Relaxed structures: Fm-3m Pd(111) on C2/m CoGe(100)

8 cells of Pd(111) on 3 of CoGe(100), with [1-21] along [001]; the film is strained by +1.8% and +0.8% in the plane and −1.1% along its normal. The learned potential PET-MAD placed the film on the substrate, for up to three pairs of terminations. DFT then relaxed up to 6 Å on each side of the interface, with the rest of the substrate held and the rest of the film rigid, and the same atoms of each slab alone.

The interface (Co36Ge36Pd48), relaxed in r2SCAN+rVV10:
120
Lattice="0 4.8611 0 -11.112 0 0 0 0 43.2" pbc="T T F"
Ge -7.411 3.121 7.421
Ge -3.707 3.121 7.421
Ge -0.003 3.121 7.421
Co -9.264 1.952 8.133
Co -5.56 1.952 8.133
Co -1.856 1.952 8.133
Co -9.264 4.34 8.072
Co -5.56 4.34 8.072
Co -1.856 4.34 8.072
Ge -7.411 0.685 8.78
Ge -3.707 0.685 8.78
Ge -0.003 0.685 8.78
Ge -9.261 3.181 10.159
Ge -5.557 3.181 10.159
Ge -1.853 3.181 10.159
Co -9.26 0.737 10.309
Co -5.556 0.737 10.309
Co -1.852 0.737 10.309
Co -7.409 4.12 11.481
Co -3.705 4.12 11.481
Co -0.001 4.12 11.481
Ge -7.409 1.685 11.626
Ge -3.705 1.685 11.626
Ge -0.001 1.685 11.626
Ge -9.26 4.174 12.921
Ge -5.556 4.174 12.921
Ge -1.852 4.174 12.921
Co -7.408 0.509 13.718
Co -3.704 0.509 13.718
Co 0 0.509 13.718
Co -7.408 2.94 13.718
Co -3.704 2.94 13.718
Co 0 2.94 13.718
Ge -9.26 1.706 14.514
Ge -5.556 1.706 14.514
Ge -1.852 1.706 14.514
Ge -7.408 4.174 15.812
Ge -3.704 4.174 15.812
Ge 0 4.174 15.812
Co -7.408 1.733 15.956
Co -3.704 1.733 15.956
Co 0 1.733 15.956
Co -9.26 0.246 17.176
Co -5.556 0.246 17.176
Co -1.852 0.246 17.176
Ge -9.26 2.667 17.32
Ge -5.556 2.667 17.32
Ge -1.852 2.667 17.32
Ge -7.407 0.272 18.619
Ge -3.697 0.271 18.621
Ge -0.005 0.271 18.621
Co -9.268 1.474 19.405
Co -5.546 1.474 19.404
Co -1.851 1.478 19.429
Co -9.263 3.893 19.407
Co -5.551 3.893 19.406
Co -1.851 3.905 19.437
Ge -7.407 2.655 20.157
Ge -3.697 2.662 20.201
Ge -0.005 2.661 20.203
Ge -9.265 0.286 21.457
Ge -5.545 0.286 21.456
Ge -1.851 0.305 21.523
Co -9.248 2.686 21.673
Co -5.563 2.684 21.671
Co -1.851 2.712 21.724
Co -7.405 1.2 22.595
Co -11.088 1.189 22.688
Co -3.724 1.186 22.691
Ge -7.404 3.689 22.829
Ge -11.04 3.674 22.892
Ge -3.773 3.671 22.893
Pd -1.839 0.043 24.377
Pd -8.854 2.507 24.464
Pd -5.931 2.508 24.452
Pd -10.149 0.086 24.807
Pd -4.638 0.087 24.814
Pd -7.391 0.153 24.832
Pd -3.173 2.437 24.848
Pd -0.498 2.436 24.85
Pd -7.39 3.245 26.89
Pd -3.197 0.816 26.997
Pd -0.47 0.816 26.997
Pd -8.787 0.866 27
Pd -5.995 0.866 27.002
Pd -10.137 3.262 26.974
Pd -4.644 3.26 26.974
Pd -1.835 3.3 27.013
Pd -10.17 1.673 29.201
Pd -7.39 1.691 29.195
Pd -4.609 1.672 29.202
Pd -1.833 1.665 29.206
Pd -8.766 4.101 29.177
Pd -6.012 4.101 29.177
Pd -3.233 4.096 29.208
Pd -0.434 4.096 29.208
Pd -10.167 0.07 31.401
Pd -7.389 0.07 31.401
Pd -4.611 0.07 31.401
Pd -1.833 0.07 31.401
Pd -8.778 2.5 31.401
Pd -6 2.5 31.401
Pd -3.222 2.5 31.401
Pd -0.444 2.5 31.401
Pd -8.777 0.887 33.598
Pd -5.999 0.887 33.598
Pd -3.221 0.887 33.598
Pd -0.443 0.887 33.598
Pd -10.166 3.318 33.598
Pd -7.388 3.318 33.598
Pd -4.61 3.318 33.598
Pd -1.832 3.318 33.598
Pd -10.164 1.699 35.823
Pd -7.386 1.699 35.823
Pd -4.608 1.699 35.823
Pd -1.83 1.699 35.823
Pd -8.775 4.13 35.823
Pd -5.997 4.13 35.823
Pd -3.219 4.13 35.823
Pd -0.441 4.13 35.823

The strained slab of Fm-3m Pd(111) alone (Pd48), relaxed in r2SCAN+rVV10:
48
Lattice="0 4.8611 0 -11.112 0 0 0 0 25.6" pbc="T T F"
Pd -10.158 0.048 7.281
Pd -4.603 0.048 7.281
Pd -1.825 0.046 7.284
Pd -7.38 0.052 7.28
Pd -8.769 2.481 7.283
Pd -5.992 2.481 7.283
Pd -3.213 2.478 7.281
Pd -0.436 2.478 7.281
Pd -8.774 0.869 9.506
Pd -5.996 0.869 9.506
Pd -3.218 0.868 9.507
Pd -0.44 0.868 9.507
Pd -10.164 3.299 9.507
Pd -7.385 3.301 9.507
Pd -4.606 3.299 9.507
Pd -1.829 3.298 9.508
Pd -10.165 1.69 11.701
Pd -7.387 1.69 11.701
Pd -4.609 1.69 11.701
Pd -1.831 1.69 11.701
Pd -8.775 4.121 11.701
Pd -5.998 4.121 11.701
Pd -3.22 4.12 11.701
Pd -0.442 4.12 11.702
Pd -10.164 0.082 13.898
Pd -7.386 0.082 13.898
Pd -4.608 0.082 13.898
Pd -1.83 0.082 13.898
Pd -8.775 2.512 13.898
Pd -5.997 2.512 13.898
Pd -3.219 2.512 13.898
Pd -0.441 2.512 13.898
Pd -8.774 0.899 16.095
Pd -5.996 0.899 16.095
Pd -3.218 0.899 16.095
Pd -0.44 0.899 16.095
Pd -10.163 3.33 16.095
Pd -7.385 3.33 16.095
Pd -4.607 3.33 16.095
Pd -1.829 3.33 16.095
Pd -10.161 1.711 18.32
Pd -7.383 1.711 18.32
Pd -4.605 1.711 18.32
Pd -1.827 1.711 18.32
Pd -8.772 4.142 18.32
Pd -5.994 4.142 18.32
Pd -3.216 4.142 18.32
Pd -0.438 4.142 18.32

The interface (Co36Ge36Pd48), relaxed in r2SCAN+rVV10:
120
Lattice="0 4.8611 0 -11.112 0 0 0 0 43.2" pbc="T T F"
Ge -9.264 3.108 7.399
Ge -5.559 3.108 7.399
Ge -1.855 3.108 7.399
Co -9.264 0.704 7.678
Co -5.56 0.704 7.678
Co -1.856 0.704 7.678
Co -7.413 4.099 8.62
Co -3.709 4.099 8.62
Co -0.005 4.099 8.62
Ge -7.412 1.676 8.776
Ge -3.708 1.676 8.776
Ge -0.004 1.676 8.776
Ge -9.263 4.182 10.083
Ge -5.559 4.182 10.083
Ge -1.855 4.182 10.083
Co -7.41 0.507 10.87
Co -3.706 0.507 10.87
Co -0.002 0.507 10.87
Co -7.41 2.938 10.88
Co -3.706 2.938 10.88
Co -0.002 2.938 10.88
Ge -9.262 1.703 11.658
Ge -5.558 1.703 11.658
Ge -1.854 1.703 11.658
Ge -7.408 4.174 12.962
Ge -3.704 4.174 12.962
Ge 0 4.174 12.962
Co -7.408 1.733 13.106
Co -3.704 1.733 13.106
Co 0 1.733 13.106
Co -9.26 0.246 14.326
Co -5.556 0.246 14.326
Co -1.852 0.246 14.326
Ge -9.26 2.667 14.47
Ge -5.556 2.667 14.47
Ge -1.852 2.667 14.47
Ge -7.408 0.273 15.768
Ge -3.704 0.273 15.768
Ge 0 0.273 15.768
Co -9.26 1.47 16.564
Co -5.556 1.47 16.564
Co -1.852 1.47 16.564
Co -9.26 3.901 16.564
Co -5.556 3.901 16.564
Co -1.852 3.901 16.564
Ge -7.408 2.667 17.361
Ge -3.704 2.667 17.361
Ge 0 2.667 17.361
Ge -9.276 0.278 18.646
Ge -5.538 0.278 18.646
Ge -1.855 0.276 18.648
Co -9.261 2.704 18.816
Co -5.555 2.705 18.812
Co -1.853 2.706 18.799
Co -7.404 1.23 19.965
Co -3.705 1.242 19.986
Co -0.004 1.241 19.981
Ge -7.407 3.698 20.139
Ge -3.698 3.613 20.182
Ge -0.008 3.621 20.182
Ge -9.271 1.309 21.433
Ge -5.543 1.304 21.45
Ge -1.855 1.282 21.413
Co -3.735 0.012 22.141
Co -7.406 2.48 22.129
Co -11.074 0.025 22.154
Co -7.416 0.102 22.264
Co -0.056 2.391 22.345
Co -3.65 2.381 22.378
Ge -9.251 3.647 22.912
Ge -5.569 3.668 22.909
Ge -1.85 3.844 22.921
Pd -3.323 0.116 24.69
Pd -0.48 0.133 24.705
Pd -8.822 0.316 24.723
Pd -6.1 0.3 24.732
Pd -7.454 2.712 24.664
Pd -1.91 2.442 24.801
Pd -10.285 2.577 24.81
Pd -4.636 2.556 24.82
Pd -1.905 0.944 27.017
Pd -10.241 0.985 27.004
Pd -4.678 0.976 27.008
Pd -7.461 1.053 26.982
Pd -3.283 3.409 27.025
Pd -0.526 3.41 27.023
Pd -8.846 3.463 26.985
Pd -6.074 3.457 26.99
Pd -8.849 1.846 29.21
Pd -6.073 1.843 29.21
Pd -3.294 1.817 29.225
Pd -0.515 1.818 29.223
Pd -1.905 4.242 29.233
Pd -10.237 4.261 29.22
Pd -7.461 4.282 29.207
Pd -4.684 4.257 29.223
Pd -8.85 0.239 31.421
Pd -6.072 0.239 31.421
Pd -3.294 0.239 31.421
Pd -0.516 0.239 31.421
Pd -10.239 2.67 31.421
Pd -7.461 2.67 31.421
Pd -4.683 2.67 31.421
Pd -1.905 2.67 31.421
Pd -10.238 1.057 33.618
Pd -7.46 1.057 33.618
Pd -4.682 1.057 33.618
Pd -1.904 1.057 33.618
Pd -8.849 3.487 33.618
Pd -6.071 3.487 33.618
Pd -3.293 3.487 33.618
Pd -0.515 3.487 33.618
Pd -8.847 1.869 35.843
Pd -6.069 1.869 35.843
Pd -3.291 1.869 35.843
Pd -0.513 1.869 35.843
Pd -10.236 4.299 35.843
Pd -7.458 4.299 35.843
Pd -4.68 4.299 35.843
Pd -1.902 4.299 35.843
